Relaxed point defects in Ca5Al2Sb6 (Pbam)

Each is one defect in a periodic cell, named by the atoms that it adds and removes. Nearby atoms may have rearranged, and its site needn't be the most stable one. Unless it was free, the lattice is the bulk crystal's, which may come from another functional.

Ca in place of one Sb atom (Al12Ca31Sb35, charge +1), relaxed in r2SCAN+rVV10:
78
Lattice="-12.0325 0 0 0 0 -13.3696 0 -14.0158 0" pbc="T T T"
Ca -8.152 -13.845 -13.358
Sb -2 -11.56 -13.364
Sb -8.109 -9.47 -13.351
Sb -4.079 -4.533 -13.35
Sb -10.096 -2.527 -13.364
Ca -4.923 -10.479 -13.348
Ca -2.094 -7.235 -13.333
Ca -6.012 -7.033 -13.3
Ca -7.107 -3.537 -13.326
Ca -1.101 -3.537 -13.229
Sb -0.071 -5.919 -11.151
Sb -10.239 -12.619 -11.138
Sb -5.734 -12.599 -11.146
Al -8.045 -11.095 -11.131
Al -1.539 -9.946 -11.135
Ca -10.237 -8.53 -11.129
Sb -4.026 -8.429 -11.141
Sb -7.998 -5.799 -11.139
Al -10.087 -4.062 -11.141
Al -4.021 -2.963 -11.146
Sb -6.338 -1.383 -11.127
Sb -1.943 -1.277 -11.144
Ca -1.103 -3.539 -9.066
Ca -2.088 -7.234 -8.953
Ca -6.018 -7.034 -8.974
Ca -8.154 -13.85 -8.915
Sb -1.998 -11.563 -8.901
Ca -4.921 -10.479 -8.934
Sb -8.109 -9.471 -8.909
Sb -4.083 -4.535 -8.943
Ca -7.111 -3.539 -8.944
Sb -10.099 -2.525 -8.914
Ca -3.949 -0.192 -8.892
Ca -0.05 -0.056 -8.913
Ca -11.066 -10.716 -8.712
Ca -9.999 -6.386 -8.65
Sb -5.771 -12.579 -6.704
Al -8.125 -11.067 -6.665
Al -2.08 -9.995 -6.701
Sb -11.789 -8.345 -6.748
Sb -4.177 -8.327 -6.704
Sb -0.351 -5.543 -6.663
Al -4.001 -2.997 -6.71
Sb -6.322 -1.391 -6.701
Sb -1.883 -1.378 -6.72
Sb -10.165 -12.799 -6.639
Sb -7.837 -5.596 -6.635
Al -9.995 -3.963 -6.611
Ca -0.088 -14.013 -4.456
Sb -1.982 -11.497 -4.456
Ca -10.978 -10.543 -4.463
Ca -4.953 -10.468 -4.459
Sb -8.016 -9.497 -4.451
Ca -2.162 -7.189 -4.455
Ca -6.019 -7.009 -4.457
Ca -9.938 -6.794 -4.454
Sb -4.091 -4.503 -4.458
Ca -7.086 -3.46 -4.452
Ca -3.947 -0.209 -4.465
Ca -8.083 -13.832 -4.45
Ca -1.143 -3.439 -4.448
Sb -10.104 -2.426 -4.446
Sb -10.164 -12.784 -2.271
Sb -7.823 -5.599 -2.267
Sb -0.334 -5.554 -2.258
Al -9.982 -3.972 -2.287
Sb -5.765 -12.577 -2.226
Al -8.121 -11.059 -2.236
Al -2.085 -10.002 -2.206
Sb -11.791 -8.358 -2.175
Sb -4.179 -8.328 -2.209
Al -4.005 -2.99 -2.211
Sb -6.324 -1.387 -2.19
Sb -1.894 -1.36 -2.204
Ca -9.983 -6.419 -0.267
Ca -11.068 -10.717 -0.192
Ca -3.95 -0.189 -0.024
Ca -0.05 -0.058 -0.002

Ca in place of one Sb atom (Al12Ca31Sb35, charge +3), relaxed in r2SCAN+rVV10:
78
Lattice="-12.0325 0 0 0 0 -13.3696 0 -14.0158 0" pbc="T T T"
Ca -8.145 -13.856 -13.364
Ca -0.019 -0.068 -13.352
Sb -4.083 -4.534 -13.34
Ca -7.098 -3.514 -13.338
Sb -10.116 -2.58 -13.331
Ca -1.116 -3.548 -13.222
Sb -5.647 -12.589 -11.147
Sb -10.223 -12.526 -11.137
Al -7.954 -11.12 -11.137
Al -2.435 -10.32 -11.145
Ca -9.622 -8.363 -11.134
Sb -4.165 -8.373 -11.14
Sb -0.039 -6.173 -11.145
Sb -7.913 -5.733 -11.139
Al -10.104 -4.156 -11.14
Al -4.025 -2.961 -11.142
Sb -6.33 -1.354 -11.134
Sb -1.933 -1.284 -11.139
Ca -1.118 -3.545 -9.058
Ca -8.145 -13.856 -8.913
Sb -8.023 -9.521 -8.851
Ca -2.145 -7.198 -8.889
Ca -6.067 -7.002 -8.883
Sb -4.088 -4.531 -8.943
Ca -7.102 -3.513 -8.938
Sb -10.117 -2.577 -8.944
Ca -3.943 -0.225 -8.881
Ca -0.019 -0.064 -8.926
Sb -1.936 -11.518 -8.848
Ca -4.963 -10.493 -8.832
Ca -10.957 -10.668 -8.677
Ca -10.04 -6.342 -8.617
Sb -5.751 -12.617 -6.677
Sb -11.8 -8.329 -6.717
Sb -4.202 -8.306 -6.68
Sb -0.366 -5.537 -6.652
Al -3.986 -2.995 -6.704
Sb -6.317 -1.401 -6.705
Sb -1.87 -1.364 -6.725
Sb -10.158 -12.806 -6.641
Al -8.09 -11.113 -6.622
Al -2.095 -9.919 -6.649
Sb -7.859 -5.578 -6.626
Al -10.007 -3.944 -6.599
Ca -0.089 -14.002 -4.454
Ca -8.084 -13.863 -4.451
Sb -1.982 -11.486 -4.46
Ca -10.968 -10.544 -4.457
Ca -4.962 -10.475 -4.456
Sb -8.01 -9.498 -4.458
Ca -2.182 -7.127 -4.457
Ca -6.043 -6.984 -4.456
Ca -9.944 -6.789 -4.454
Sb -4.093 -4.489 -4.455
Ca -7.091 -3.457 -4.453
Ca -1.144 -3.419 -4.452
Ca -3.932 -0.23 -4.458
Sb -10.109 -2.404 -4.45
Sb -10.157 -12.8 -2.267
Al -8.089 -11.108 -2.29
Al -2.094 -9.921 -2.27
Sb -7.854 -5.583 -2.279
Sb -0.359 -5.543 -2.263
Al -10.003 -3.95 -2.304
Sb -5.75 -12.617 -2.244
Sb -11.798 -8.338 -2.183
Sb -4.199 -8.303 -2.235
Al -3.987 -2.995 -2.208
Sb -6.318 -1.402 -2.193
Sb -1.873 -1.362 -2.188
Ca -10.034 -6.364 -0.297
Ca -10.96 -10.674 -0.228
Sb -1.938 -11.521 -0.074
Ca -4.961 -10.491 -0.083
Sb -8.02 -9.52 -0.055
Ca -2.143 -7.209 -0.021
Ca -6.061 -7.002 -0.024
Ca -3.941 -0.224 -0.03

Ca in place of one Sb atom (Al12Ca31Sb35, charge -1), relaxed in r2SCAN+rVV10:
78
Lattice="-12.0325 0 0 0 0 -13.3696 0 -14.0158 0" pbc="T T T"
Sb -8.095 -9.502 -13.36
Ca -6.004 -7.033 -13.354
Ca -3.965 -0.178 -13.368
Ca -0.047 -0.063 -13.367
Ca -8.122 -13.855 -13.343
Sb -2.017 -11.61 -13.299
Ca -4.899 -10.48 -13.339
Ca -7.109 -3.546 -13.342
Ca -1.076 -3.474 -13.319
Sb -10.053 -2.468 -13.314
Ca -10.219 -8.494 -11.186
Sb -3.977 -8.398 -11.167
Sb -0.079 -5.902 -11.164
Sb -8.009 -5.825 -11.168
Al -10.083 -4.072 -11.162
Al -4.004 -2.98 -11.153
Sb -10.213 -12.663 -11.118
Sb -5.736 -12.598 -11.127
Al -8.049 -11.101 -11.13
Al -1.525 -9.944 -11.126
Sb -6.324 -1.404 -11.12
Sb -1.936 -1.286 -11.138
Ca -1.094 -3.552 -9.075
Ca -6.008 -7.035 -8.978
Ca -8.152 -13.867 -8.909
Sb -1.989 -11.559 -8.891
Ca -4.888 -10.449 -8.938
Sb -8.104 -9.462 -8.924
Ca -2.058 -7.242 -8.948
Sb -4.077 -4.542 -8.94
Ca -7.117 -3.568 -8.942
Sb -10.092 -2.55 -8.911
Ca -3.936 -0.188 -8.893
Ca -0.041 -0.063 -8.909
Ca -11.063 -10.694 -8.736
Ca -10.01 -6.39 -8.65
Sb -10.158 -12.784 -6.653
Sb -5.773 -12.564 -6.72
Al -8.131 -11.046 -6.666
Al -2.058 -9.982 -6.686
Sb -11.765 -8.351 -6.732
Sb -4.144 -8.294 -6.677
Sb -0.362 -5.538 -6.65
Al -3.988 -3.004 -6.702
Sb -6.31 -1.394 -6.716
Sb -1.885 -1.372 -6.728
Sb -7.854 -5.63 -6.613
Al -10.001 -3.98 -6.599
Ca -0.076 -14.003 -4.47
Ca -8.058 -13.827 -4.472
Sb -2.007 -11.532 -4.489
Ca -4.945 -10.459 -4.457
Ca -7.084 -3.464 -4.451
Sb -10.056 -2.372 -4.49
Ca -3.957 -0.176 -4.484
Ca -10.995 -10.579 -4.398
Sb -8.024 -9.495 -4.442
Ca -6.013 -7.003 -4.403
Sb -4.068 -4.499 -4.446
Ca -1.116 -3.374 -4.398
Ca -2.028 -7.179 -4.302
Ca -10.059 -6.796 -4.323
Sb -10.103 -12.916 -2.266
Sb -7.861 -5.56 -2.266
Sb -0.307 -5.293 -2.261
Al -10.088 -3.868 -2.278
Sb -5.767 -12.572 -2.222
Al -8.15 -11.092 -2.243
Al -1.982 -10.099 -2.186
Sb -11.764 -8.652 -2.165
Sb -4.145 -8.38 -2.206
Al -3.976 -2.948 -2.218
Sb -6.317 -1.386 -2.194
Sb -1.966 -1.193 -2.218
Ca -10.106 -6.465 -0.402
Ca -11.06 -10.804 -0.212
Ca -1.973 -7.225 -0.1
Sb -4.057 -4.524 -0.002

Ca in place of one Sb atom (Al12Ca31Sb35, charge -3), relaxed in r2SCAN+rVV10:
78
Lattice="-12.0325 0 0 0 0 -13.3696 0 -14.0158 0" pbc="T T T"
Sb -2.015 -11.474 -13.352
Sb -4.008 -4.589 -13.363
Ca -1.011 -3.533 -13.359
Ca -10.937 -10.55 -13.283
Ca -4.909 -10.326 -13.335
Sb -8.012 -9.496 -13.323
Ca -2.035 -7.207 -13.312
Ca -6.028 -7.042 -13.327
Ca -10.029 -6.91 -13.336
Ca -4.124 -0.207 -13.308
Ca -0.18 -13.87 -13.176
Ca -7.588 -13.375 -13.234
Al -9.984 -3.767 -11.371
Sb -6.486 -1.648 -11.257
Sb -10.051 -12.756 -11.151
Sb -8.034 -5.791 -11.158
Sb -0.145 -5.551 -11.195
Al -4.176 -3.02 -11.166
Sb -5.561 -12.295 -11.074
Al -7.894 -10.984 -11.051
Al -2.118 -9.983 -11.091
Sb -11.832 -8.477 -11.076
Sb -4.086 -8.16 -11.101
Sb -1.965 -1.369 -11.15
Ca -7.979 -13.858 -9.003
Ca -7.146 -3.572 -9.001
Ca -1.081 -3.468 -8.96
Ca -4.053 -0.223 -8.989
Sb -1.961 -11.554 -8.887
Ca -10.912 -10.598 -8.91
Ca -4.906 -10.382 -8.896
Ca -2.072 -7.114 -8.939
Ca -6.046 -6.964 -8.943
Ca -9.992 -6.795 -8.939
Sb -4.059 -4.499 -8.881
Sb -10.074 -2.478 -8.914
Ca -0.001 -0.028 -8.929
Sb -8.002 -9.452 -8.836
Sb -10.102 -12.782 -6.666
Sb -5.703 -12.616 -6.669
Al -8.029 -11.093 -6.685
Al -2.04 -9.993 -6.684
Sb -11.774 -8.435 -6.686
Sb -4.11 -8.278 -6.699
Sb -7.909 -5.691 -6.689
Sb -0.281 -5.591 -6.701
Al -9.985 -4.023 -6.739
Al -4.02 -2.941 -6.669
Sb -1.911 -1.302 -6.671
Sb -6.339 -1.422 -6.639
Sb -1.953 -11.547 -4.456
Ca -10.916 -10.611 -4.474
Sb -7.986 -9.526 -4.477
Ca -2.109 -7.189 -4.494
Ca -6.015 -7.023 -4.49
Ca -9.974 -6.913 -4.492
Sb -10.123 -2.6 -4.48
Ca -7.894 -13.688 -4.364
Ca -4.885 -10.399 -4.423
Sb -4.098 -4.487 -4.442
Ca -1.143 -3.49 -4.42
Ca -0.002 -0.034 -4.438
Ca -7.183 -3.629 -4.339
Ca -4.002 -0.201 -4.347
Sb -7.955 -6.028 -2.252
Sb -0.352 -5.742 -2.258
Sb -5.548 -12.326 -2.213
Al -7.846 -10.987 -2.203
Al -2.103 -9.981 -2.239
Sb -11.781 -8.545 -2.243
Sb -4.069 -8.158 -2.229
Al -10.064 -4.398 -2.206
Al -4.125 -3.002 -2.153
Sb -10.097 -12.716 -2.136
Sb -6.524 -1.627 -2.102
Sb -1.87 -1.346 -2.14
Ca -9.595 -1.662 -1.597
Ca -7.149 -3.806 -0.007

Ca in place of one Sb atom (Al12Ca31Sb35, charge +2, atomic moments summing to 0.3 μB), relaxed in r2SCAN+rVV10:
78
Lattice="-12.0325 0 0 0 0 -13.3696 0 -14.0158 0" pbc="T T T"
Ca -2.122 -7.214 -13.362
Ca -6.04 -7.024 -13.354
Sb -10.105 -2.556 -13.354
Ca -0.033 -0.067 -13.363
Sb -4.084 -4.533 -13.347
Ca -7.103 -3.524 -13.342
Ca -1.108 -3.546 -13.225
Sb -10.218 -12.622 -11.138
Sb -5.698 -12.61 -11.146
Al -8.008 -11.129 -11.135
Al -1.99 -10.088 -11.141
Ca -9.832 -8.392 -11.133
Sb -4.102 -8.397 -11.141
Sb -0.053 -6.035 -11.147
Sb -7.951 -5.762 -11.139
Al -10.096 -4.101 -11.141
Al -4.024 -2.966 -11.143
Sb -6.343 -1.379 -11.132
Sb -1.938 -1.286 -11.143
Ca -1.109 -3.543 -9.062
Ca -8.15 -13.859 -8.907
Sb -1.974 -11.555 -8.868
Ca -4.933 -10.491 -8.903
Sb -8.058 -9.51 -8.883
Ca -2.121 -7.212 -8.92
Ca -6.045 -7.024 -8.921
Sb -4.086 -4.535 -8.94
Ca -7.104 -3.525 -8.932
Sb -10.105 -2.556 -8.922
Ca -3.951 -0.222 -8.887
Ca -0.035 -0.067 -8.918
Ca -11.02 -10.689 -8.743
Ca -10.029 -6.343 -8.625
Sb -5.761 -12.593 -6.694
Al -2.082 -9.958 -6.678
Sb -11.788 -8.342 -6.744
Sb -4.19 -8.323 -6.694
Sb -0.362 -5.544 -6.654
Al -3.992 -2.995 -6.705
Sb -6.317 -1.391 -6.698
Sb -1.877 -1.371 -6.718
Sb -10.171 -12.786 -6.647
Al -8.11 -11.089 -6.644
Sb -7.85 -5.589 -6.627
Al -10.003 -3.953 -6.595
Ca -0.087 -14.001 -4.455
Sb -1.983 -11.49 -4.459
Ca -10.977 -10.539 -4.46
Ca -4.958 -10.472 -4.458
Sb -8.013 -9.497 -4.456
Ca -2.175 -7.162 -4.457
Ca -6.029 -6.998 -4.456
Ca -9.943 -6.801 -4.455
Sb -4.093 -4.496 -4.456
Ca -7.088 -3.455 -4.452
Ca -3.941 -0.213 -4.461
Ca -8.09 -13.833 -4.449
Ca -1.143 -3.429 -4.449
Sb -10.107 -2.407 -4.446
Sb -10.172 -12.772 -2.26
Al -8.109 -11.082 -2.265
Sb -7.843 -5.593 -2.277
Sb -0.354 -5.552 -2.263
Al -9.998 -3.962 -2.303
Sb -5.76 -12.592 -2.232
Al -2.083 -9.963 -2.237
Sb -11.788 -8.353 -2.17
Sb -4.188 -8.322 -2.219
Al -3.993 -2.991 -2.211
Sb -6.318 -1.39 -2.195
Sb -1.883 -1.357 -2.197
Ca -10.02 -6.374 -0.291
Ca -11.028 -10.688 -0.158
Ca -8.149 -13.856 0.001
Sb -1.978 -11.555 -0.043
Ca -4.934 -10.49 -0.011
Sb -8.057 -9.51 -0.018
Ca -3.952 -0.218 -0.025

Al in place of one Sb atom (Al13Ca30Sb35, charge -2), relaxed in r2SCAN+rVV10:
78
Lattice="-12.0325 0 0 0 0 -13.3696 0 -14.0158 0" pbc="T T T"
Ca -4.905 -10.48 -13.359
Ca -6.009 -7.016 -13.364
Sb -4.061 -4.512 -13.365
Sb -10.08 -2.486 -13.355
Sb -1.968 -11.513 -13.336
Ca -10.968 -10.495 -13.288
Ca -2.068 -7.235 -13.336
Ca -9.943 -6.868 -13.312
Ca -1.083 -3.487 -13.313
Sb -0.238 -5.679 -11.158
Sb -10.139 -12.739 -11.138
Sb -5.738 -12.613 -11.144
Al -8.067 -11.045 -11.139
Al -1.895 -9.84 -11.123
Sb -4.189 -8.358 -11.142
Al -11.733 -8.347 -11.116
Sb -7.867 -5.664 -11.137
Al -10.026 -4.058 -11.143
Al -3.993 -2.957 -11.142
Sb -6.323 -1.412 -11.138
Sb -1.913 -1.268 -11.142
Ca -10.982 -10.491 -8.979
Ca -2.064 -7.229 -8.961
Ca -1.085 -3.485 -8.978
Ca -0.01 -14.005 -8.911
Ca -8.114 -13.829 -8.904
Sb -1.976 -11.525 -8.95
Ca -4.91 -10.481 -8.92
Sb -7.964 -9.52 -8.905
Ca -6.011 -7.016 -8.914
Ca -9.946 -6.859 -8.949
Sb -4.063 -4.512 -8.919
Ca -7.119 -3.536 -8.905
Sb -10.081 -2.489 -8.918
Ca -3.931 -0.168 -8.902
Sb -10.169 -12.701 -6.691
Sb -5.749 -12.61 -6.681
Al -8.074 -11.042 -6.687
Al -2.003 -10.013 -6.711
Sb -11.738 -8.446 -6.686
Sb -4.112 -8.33 -6.683
Sb -7.916 -5.696 -6.683
Sb -0.299 -5.573 -6.719
Al -10.031 -4.033 -6.693
Al -3.974 -2.977 -6.69
Sb -6.301 -1.416 -6.669
Sb -1.879 -1.315 -6.689
Ca -8.125 -13.822 -4.456
Sb -1.951 -11.526 -4.46
Ca -10.962 -10.521 -4.453
Ca -4.912 -10.477 -4.458
Sb -7.977 -9.505 -4.457
Ca -2.044 -7.214 -4.466
Ca -6.016 -7.012 -4.457
Sb -4.062 -4.514 -4.458
Ca -7.125 -3.55 -4.454
Ca -1.082 -3.491 -4.463
Ca -3.919 -0.194 -4.458
Ca 0.001 0.001 -4.455
Ca -9.99 -6.817 -4.45
Sb -10.083 -2.497 -4.448
Sb -10.163 -12.696 -2.217
Sb -5.735 -12.611 -2.235
Al -8.064 -11.045 -2.229
Al -2.01 -10.012 -2.206
Sb -11.743 -8.45 -2.19
Sb -4.117 -8.33 -2.234
Sb -7.915 -5.696 -2.221
Sb -0.3 -5.583 -2.222
Al -10.032 -4.036 -2.21
Al -3.971 -2.977 -2.223
Sb -6.298 -1.413 -2.23
Sb -1.874 -1.317 -2.222
Ca -0.01 -14 0
Ca -8.111 -13.825 -0.006
Sb -7.958 -9.523 -0.008
Ca -7.12 -3.537 -0.004
Ca -3.925 -0.166 -0.004

Al in place of one Sb atom (Al13Ca30Sb35, charge -4), relaxed in r2SCAN+rVV10:
78
Lattice="-12.0325 0 0 0 0 -13.3696 0 -14.0158 0" pbc="T T T"
Ca -4.902 -10.451 -13.356
Ca -3.942 -0.155 -13.362
Sb -1.99 -11.527 -13.311
Ca -10.991 -10.506 -13.331
Ca -1.071 -3.481 -13.332
Sb -10.069 -2.477 -13.333
Sb -10.133 -12.743 -11.156
Sb -5.754 -12.597 -11.151
Al -11.722 -8.351 -11.157
Sb -6.322 -1.427 -11.15
Sb -1.926 -1.27 -11.15
Al -8.079 -11.027 -11.145
Al -1.902 -9.828 -11.13
Sb -4.165 -8.307 -11.133
Sb -7.897 -5.71 -11.14
Sb -0.249 -5.689 -11.14
Al -10.03 -4.074 -11.144
Al -3.995 -2.971 -11.144
Sb -2.004 -11.548 -8.985
Ca -10.993 -10.545 -8.966
Sb -10.061 -2.461 -8.962
Ca -0.014 -14.005 -8.929
Ca -8.102 -13.842 -8.934
Ca -4.909 -10.459 -8.927
Sb -7.984 -9.519 -8.899
Ca -6.019 -7.014 -8.88
Ca -10.021 -6.852 -8.855
Sb -4.06 -4.507 -8.912
Ca -7.134 -3.552 -8.917
Ca -1.074 -3.451 -8.936
Ca -3.947 -0.152 -8.926
Ca -2.006 -7.21 -8.848
Sb -10.117 -12.804 -6.709
Sb -5.748 -12.602 -6.692
Al -8.086 -11.065 -6.689
Al -1.957 -10.08 -6.711
Sb -11.746 -8.645 -6.71
Sb -4.102 -8.354 -6.672
Sb -7.944 -5.669 -6.678
Sb -0.302 -5.37 -6.7
Al -10.093 -3.957 -6.696
Al -3.955 -2.953 -6.69
Sb -6.301 -1.419 -6.686
Sb -1.928 -1.208 -6.696
Ca -8.103 -13.839 -4.458
Sb -1.993 -11.583 -4.451
Ca -10.965 -10.61 -4.489
Ca -4.913 -10.473 -4.456
Sb -7.997 -9.512 -4.464
Ca -1.883 -7.238 -4.501
Ca -6.018 -7.012 -4.471
Ca -10.16 -6.803 -4.515
Sb -4.047 -4.507 -4.466
Ca -7.133 -3.551 -4.461
Ca -1.076 -3.414 -4.465
Ca -0.004 -0.002 -4.456
Sb -10.047 -2.438 -4.435
Ca -3.95 -0.182 -4.45
Sb -10.142 -12.756 -2.222
Sb -5.749 -12.604 -2.224
Al -8.087 -11.05 -2.236
Al -1.974 -10.053 -2.209
Sb -11.751 -8.58 -2.241
Sb -4.094 -8.333 -2.249
Sb -7.94 -5.692 -2.248
Sb -0.304 -5.459 -2.22
Al -10.075 -3.998 -2.22
Al -3.968 -2.969 -2.232
Sb -6.303 -1.422 -2.224
Sb -1.918 -1.254 -2.208
Ca -0.014 -13.999 0.001
Ca -8.113 -13.843 -0.001
Sb -7.974 -9.515 -0.019
Ca -2.04 -7.215 -0.024
Ca -6.015 -7.017 -0.025
Ca -9.988 -6.856 -0.025
Sb -4.063 -4.512 -0.004
Ca -7.136 -3.56 -0.01

Al in place of one Sb atom (Al13Ca30Sb35, charge +1, atomic moments summing to 0.3 μB), loosely relaxed in r2SCAN+rVV10:
78
Lattice="-12.0325 0 0 0 0 -13.3696 0 -14.0158 0" pbc="T T T"
Sb -4.068 -4.501 -13.367
Ca -10.906 -10.619 -13.319
Sb -7.983 -9.498 -13.343
Ca -1.115 -3.466 -13.308
Sb -5.727 -12.619 -11.154
Sb -0.194 -5.771 -11.155
Sb -10.129 -12.773 -11.143
Al -8.051 -11.074 -11.138
Al -2.018 -9.977 -11.144
Al -11.847 -8.374 -11.132
Sb -4.157 -8.352 -11.148
Sb -7.838 -5.647 -11.143
Al -9.972 -4.043 -11.143
Al -4.004 -2.95 -11.147
Sb -6.33 -1.402 -11.135
Sb -1.914 -1.271 -11.15
Ca -10.905 -10.62 -8.969
Ca -1.115 -3.463 -8.99
Ca -8.109 -13.848 -8.899
Sb -1.938 -11.517 -8.911
Ca -4.927 -10.497 -8.924
Sb -7.99 -9.497 -8.935
Ca -2.181 -7.177 -8.893
Ca -6.023 -7.002 -8.918
Ca -9.875 -6.758 -8.915
Sb -4.071 -4.502 -8.928
Ca -7.108 -3.52 -8.901
Sb -10.102 -2.522 -8.914
Ca -3.938 -0.189 -8.908
Ca -0.011 -0.02 -8.915
Sb -11.763 -8.387 -6.799
Sb -10.166 -12.706 -6.687
Sb -5.745 -12.601 -6.699
Al -8.074 -11.036 -6.692
Al -2.059 -9.968 -6.698
Sb -4.173 -8.336 -6.689
Sb -7.884 -5.677 -6.676
Sb -0.298 -5.609 -6.718
Al -9.995 -4.04 -6.678
Al -3.979 -2.973 -6.692
Sb -6.303 -1.397 -6.673
Sb -1.873 -1.329 -6.701
Ca -8.112 -13.826 -4.456
Sb -1.945 -11.493 -4.464
Ca -10.939 -10.546 -4.464
Ca -4.942 -10.485 -4.467
Sb -7.993 -9.496 -4.458
Ca -2.144 -7.182 -4.465
Ca -6.03 -7.006 -4.462
Ca -9.93 -6.804 -4.456
Sb -4.072 -4.509 -4.462
Ca -7.114 -3.519 -4.456
Ca -1.115 -3.459 -4.456
Sb -10.099 -2.505 -4.455
Ca -3.924 -0.185 -4.467
Ca -0.012 0 -4.46
Sb -10.162 -12.697 -2.23
Sb -5.734 -12.602 -2.245
Al -8.065 -11.034 -2.222
Al -2.06 -9.971 -2.229
Sb -4.173 -8.337 -2.24
Sb -7.881 -5.677 -2.239
Sb -0.29 -5.617 -2.221
Al -9.992 -4.042 -2.234
Al -3.979 -2.971 -2.233
Sb -6.301 -1.396 -2.228
Sb -1.876 -1.32 -2.227
Sb -11.762 -8.395 -2.115
Ca -8.107 -13.846 -0.016
Sb -1.937 -11.514 -0.01
Ca -4.925 -10.498 -0.003
Ca -2.178 -7.185 -0.032
Ca -6.019 -6.999 -0.003
Ca -9.866 -6.768 -0.004
Ca -7.106 -3.52 -0.012
Sb -10.102 -2.521 0.001
Ca -3.938 -0.186 -0.014
Ca -0.008 -0.018 -0.008

Al in place of one Sb atom (Al13Ca30Sb35, charge -1, atomic moments summing to 0.3 μB), relaxed in r2SCAN+rVV10:
78
Lattice="-12.0325 0 0 0 0 -13.3696 0 -14.0158 0" pbc="T T T"
Ca -4.908 -10.485 -13.36
Ca -6.014 -7.014 -13.361
Sb -4.067 -4.511 -13.365
Sb -10.088 -2.499 -13.362
Sb -1.953 -11.503 -13.347
Ca -10.939 -10.526 -13.271
Ca -2.11 -7.217 -13.328
Ca -9.91 -6.851 -13.307
Ca -1.095 -3.488 -13.296
Sb -0.232 -5.699 -11.152
Sb -10.128 -12.759 -11.137
Sb -5.731 -12.617 -11.145
Al -8.054 -11.054 -11.137
Al -1.925 -9.844 -11.142
Al -11.745 -8.354 -11.122
Sb -4.207 -8.359 -11.141
Sb -7.856 -5.654 -11.138
Al -10.019 -4.059 -11.139
Al -4 -2.954 -11.143
Sb -6.325 -1.408 -11.132
Sb -1.916 -1.265 -11.143
Ca -10.941 -10.524 -8.998
Ca -2.108 -7.219 -8.962
Ca -9.912 -6.848 -8.962
Ca -1.095 -3.487 -8.995
Ca -0.01 -14.01 -8.912
Ca -8.107 -13.835 -8.897
Sb -1.953 -11.502 -8.939
Ca -4.909 -10.486 -8.922
Sb -7.957 -9.522 -8.904
Ca -6.016 -7.013 -8.918
Sb -4.067 -4.511 -8.923
Ca -7.117 -3.531 -8.903
Sb -10.09 -2.5 -8.912
Ca -3.927 -0.167 -8.905
Sb -10.169 -12.686 -6.689
Sb -5.738 -12.614 -6.683
Al -8.059 -11.043 -6.682
Al -2.028 -9.988 -6.703
Sb -11.742 -8.402 -6.717
Sb -4.135 -8.327 -6.686
Sb -7.903 -5.696 -6.684
Sb -0.307 -5.605 -6.716
Al -10.016 -4.049 -6.693
Al -3.977 -2.98 -6.694
Sb -6.3 -1.412 -6.666
Sb -1.87 -1.332 -6.695
Ca -8.122 -13.825 -4.452
Sb -1.944 -11.508 -4.458
Ca -10.94 -10.531 -4.452
Ca -4.916 -10.479 -4.457
Sb -7.973 -9.503 -4.453
Ca -2.089 -7.203 -4.461
Ca -6.018 -7.012 -4.456
Ca -9.957 -6.813 -4.45
Sb -4.069 -4.514 -4.459
Ca -7.125 -3.543 -4.452
Ca -1.104 -3.484 -4.459
Sb -10.095 -2.512 -4.453
Ca -3.918 -0.197 -4.459
Ca -0.001 0.001 -4.455
Sb -10.168 -12.684 -2.215
Sb -5.734 -12.612 -2.238
Al -8.057 -11.043 -2.224
Al -2.031 -9.988 -2.211
Sb -11.745 -8.407 -2.167
Sb -4.135 -8.326 -2.229
Sb -7.902 -5.695 -2.221
Sb -0.305 -5.61 -2.221
Al -10.015 -4.048 -2.213
Al -3.979 -2.978 -2.224
Sb -6.3 -1.41 -2.229
Sb -1.872 -1.33 -2.222
Ca -0.01 -14.011 0
Ca -8.106 -13.833 -0.008
Sb -7.957 -9.521 -0.001
Ca -7.116 -3.529 -0.003
Ca -3.927 -0.166 -0.009
